Relaxed structures: Au2Zn3Sn2

One point defect at a time was put into Au2Zn3Sn2: Au-on-Zn antisite (11-fold site); Au interstitial; O interstitial. The perfect cell has 42 atoms. Its lattice was held, and the atoms relaxed.

Au2Zn3Sn2 (P63/mmc), relaxed in r2SCAN:
{"group": "P6_3/mmc", "cell": {"a": 4.495, "c": 15.795}, "sites": [["Au", "2a", 0, 0, 0], ["Au", "2d", "1/3", "2/3", 0.75], ["Sn", "4f", "1/3", "2/3", 0.5725], ["Zn", "2c", "1/3", "2/3", 0.25], ["Zn", "4e", 0, 0, 0.1694]]}

Au2Zn3Sn2 (P63/mmc), relaxed in PBEsol:
{"group": "P6_3/mmc", "cell": {"a": 4.47, "c": 15.727}, "sites": [["Au", "2a", 0, 0, 0], ["Au", "2d", "1/3", "2/3", 0.75], ["Sn", "4f", "1/3", "2/3", 0.5724], ["Zn", "2c", "1/3", "2/3", 0.25], ["Zn", "4e", 0, 0, 0.1694]]}

A neutral Au-on-Zn antisite (11-fold site) in Au2Zn3Sn2 (P63/mmc), 42-atom cell, relaxed in r2SCAN:
{"group": "P31m", "cell": {"a": 7.786, "c": 15.795}, "sites": [["Au", "1a", 0, 0, 0.0121], ["Au", "1a", 0, 0, 0.5005], ["Au", "1a", 0, 0, 0.8311], ["Au", "2b", "1/3", "2/3", 0.4988], ["Au", "2b", "1/3", "2/3", 0.9978], ["Au", "3c", 0, 0.3339, 0.2498], ["Au", "3c", 0, 0.6384, 0.7469], ["Sn", "3c", 0, 0.3342, 0.4273], ["Sn", "3c", 0, 0.3379, 0.0723], ["Sn", "3c", 0, 0.6662, 0.5718], ["Sn", "3c", 0, 0.673, 0.9257], ["Zn", "1a", 0, 0, 0.1749], ["Zn", "1a", 0, 0, 0.333], ["Zn", "1a", 0, 0, 0.6674], ["Zn", "2b", "1/3", "2/3", 0.1684], ["Zn", "2b", "1/3", "2/3", 0.3295], ["Zn", "2b", "1/3", "2/3", 0.668], ["Zn", "2b", "1/3", "2/3", 0.8296], ["Zn", "3c", 0, 0.3109, 0.7554], ["Zn", "3c", 0, 0.6667, 0.2497]]}

A neutral Au-on-Zn antisite (11-fold site) in Au2Zn3Sn2 (P63/mmc), 42-atom cell, relaxed in PBEsol:
{"group": "P31m", "cell": {"a": 7.742, "c": 15.727}, "sites": [["Au", "1a", 0, 0, 0.0115], ["Au", "1a", 0, 0, 0.5007], ["Au", "1a", 0, 0, 0.8312], ["Au", "2b", "1/3", "2/3", 0.4988], ["Au", "2b", "1/3", "2/3", 0.9977], ["Au", "3c", 0, 0.3336, 0.2499], ["Au", "3c", 0, 0.6401, 0.747], ["Sn", "3c", 0, 0.3339, 0.4273], ["Sn", "3c", 0, 0.338, 0.0722], ["Sn", "3c", 0, 0.6661, 0.5715], ["Sn", "3c", 0, 0.673, 0.926], ["Zn", "1a", 0, 0, 0.1745], ["Zn", "1a", 0, 0, 0.3329], ["Zn", "1a", 0, 0, 0.6674], ["Zn", "2b", "1/3", "2/3", 0.1684], ["Zn", "2b", "1/3", "2/3", 0.3296], ["Zn", "2b", "1/3", "2/3", 0.668], ["Zn", "2b", "1/3", "2/3", 0.8295], ["Zn", "3c", 0, 0.3119, 0.7559], ["Zn", "3c", 0, 0.6664, 0.2495]]}

A neutral O interstitial in Au2Zn3Sn2 (P63/mmc), 42-atom cell, relaxed in r2SCAN:
43
Lattice="6.7432 3.8932 0 6.7432 -3.8932 0 0 0 -15.7953" pbc="T T T"
Au 8.994 -0.055 -15.764
Au 4.449 0.03 -15.764
Au 6.714 3.877 -15.724
Sn 6.698 -1.28 -14.671
Sn 8.984 2.548 -14.671
Sn 4.504 2.601 -14.575
Zn 9.03 -0.07 -13.071
Zn 0.144 0.083 -13.056
Zn 4.454 0.069 -13.071
Au 2.443 -1.408 -11.93
Au 6.746 -1.074 -11.93
Zn 4.669 -2.626 -11.787
Zn 2.182 1.26 -11.754
Zn 6.803 1.463 -11.787
Au 4.422 2.553 -11.785
Zn 4.612 -0.086 -10.509
Zn 8.975 0.144 -10.509
Zn 6.479 3.74 -10.484
O 1.433 0.827 -9.983
Sn 6.899 -1.462 -9.064
Sn 2.184 -1.081 -9.064
Sn 4.387 2.533 -8.966
Au 4.451 -0.018 -7.84
Au 8.953 -0.029 -7.84
Au 6.532 3.771 -7.662
Sn 2.127 1.228 -6.675
Sn 6.699 1.18 -6.708
Sn 11.115 1.318 -6.708
Zn 8.933 -0.063 -5.172
Zn 4.412 -0.018 -5.172
Zn 6.634 3.83 -5.076
Zn 6.665 -1.34 -3.896
Au 2.157 1.246 -3.909
Au 6.671 1.244 -3.899
Au 11.156 1.262 -3.899
Zn 8.915 2.548 -3.896
Zn 4.418 2.551 -3.876
Zn 4.432 -0.041 -2.636
Zn 8.924 -0.034 -2.636
Zn 6.694 3.865 -2.577
Sn 2.213 1.278 -1.113
Sn 6.725 1.271 -1.093
Sn 11.207 1.295 -1.093

A neutral O interstitial in Au2Zn3Sn2 (P63/mmc), 42-atom cell, relaxed in PBEsol:
43
Lattice="6.7046 3.8709 0 6.7046 -3.8709 0 0 0 -15.7272" pbc="T T T"
Au 8.947 -0.052 -15.696
Au 4.428 0.032 -15.696
Au 6.688 3.861 -15.656
Sn 6.666 -1.272 -14.606
Sn 8.936 2.538 -14.606
Sn 4.488 2.591 -14.516
Zn 8.982 -0.061 -13.02
Zn 0.138 0.08 -12.989
Zn 4.438 0.067 -13.02
Au 2.429 -1.391 -11.87
Au 6.714 -1.072 -11.87
Zn 4.644 -2.611 -11.736
Zn 2.173 1.255 -11.701
Zn 6.765 1.457 -11.736
Au 4.401 2.541 -11.734
Zn 4.57 -0.077 -10.471
Zn 8.923 0.126 -10.471
Zn 6.44 3.718 -10.42
O 1.433 0.827 -9.927
Sn 6.815 -1.441 -9.015
Sn 2.16 -1.119 -9.015
Sn 4.341 2.506 -8.925
Au 4.423 -0.037 -7.81
Au 8.884 -0.022 -7.81
Au 6.488 3.746 -7.641
Sn 2.109 1.217 -6.671
Sn 6.649 1.174 -6.671
Sn 11.045 1.3 -6.671
Zn 8.879 -0.069 -5.152
Zn 4.38 -0.018 -5.152
Zn 6.6 3.81 -5.061
Zn 6.631 -1.327 -3.89
Au 2.149 1.241 -3.906
Au 6.637 1.243 -3.875
Au 11.1 1.255 -3.875
Zn 4.395 2.537 -3.852
Zn 8.871 2.535 -3.89
Zn 4.419 -0.04 -2.625
Zn 8.879 -0.024 -2.625
Zn 6.661 3.846 -2.569
Sn 2.208 1.275 -1.118
Sn 6.693 1.271 -1.084
Sn 11.152 1.29 -1.084
